CdGa4Sb4Te (R3m)

CdGa4Sb4Te was derived from CdGa4Bi4S (R3m; itself a constructed crystal) by replacing S by Te, then replacing Bi by Sb.

Method
The geometry is from r2SCAN (our DFT code, 500 eV cutoff) under symmetry constraints. Single-point runs followed with the hybrid HSE06 (VASP). Values from PBEsol (our DFT code) and the machine-learned potential PET-OMat-S+D3(BJ) follow a separate relaxation.

Computing times, on virtual CPUs of a shared AMD EPYC server
Method | k-points | One run
r2SCAN (our DFT code) | 7×7×7 | 3.3 min on 1 CPU
PBEsol (our DFT code) | 7×7×7 | 2.6 min on 1 CPU
r2SCAN+D3(BJ)-ATM (our DFT code) | 7×7×7 | 2 min on 1 CPU
HSE06 (VASP) | 4×4×4 | not given
M06-SX (VASP) | 4×4×4 | not given
PET-OMat-S+D3(BJ) | n/a | under 1 s on 1 CPU
One run is the wall time to compute the 10-atom cell from scratch, at fixed geometry with those k-points, plus any analysis of its bands, orbitals and charges, which differs between methods.

Spin-orbit coupling is left out of the properties listed below, though the crystal holds Sb and Te.

Properties
Band gap (eV): r2SCAN gives 0.32, HSE06 gives 0.67, PBEsol gives 0.00
Formation energy (eV/atom): r2SCAN gives −0.276, PBEsol gives −0.154, PET-OMat-S+D3(BJ) gives −0.122
Volume per atom (Å³): r2SCAN gives 30.00, PBEsol gives 29.58, PET-OMat-S+D3(BJ) gives 29.89
Bulk modulus (GPa): PET-OMat-S+D3(BJ) gives 47
Harmonic-mean electron mass (m_e): r2SCAN gives 0.024
Harmonic-mean hole mass (m_e): r2SCAN gives 0.06

In r2SCAN the valence edge is mainly Sb p; the conduction edge is mainly Ga s and Sb s.

Stability
At 0 K, r2SCAN finds no imaginary vibration at the zone centre.

Structure
Trigonal, R3m (No. 160, hexagonal axes), with a = 4.374 Å, c = 54.308 Å
Te 3a (0, 0, 0.3493)
Ga 3a (0, 0, 0.1944), 3a (0, 0, 0.3980), 3a (0, 0, 0.5927), 3a (0, 0, 0.7961)
Cd 3a (0, 0, 0.9930)
Sb 3a (0, 0, 0.1453), 3a (0, 0, 0.5436), 3a (0, 0, 0.7469), 3a (0, 0, 0.9419)

Cd has 1 Sb at 2.77 and 3 Te at 2.82 Å.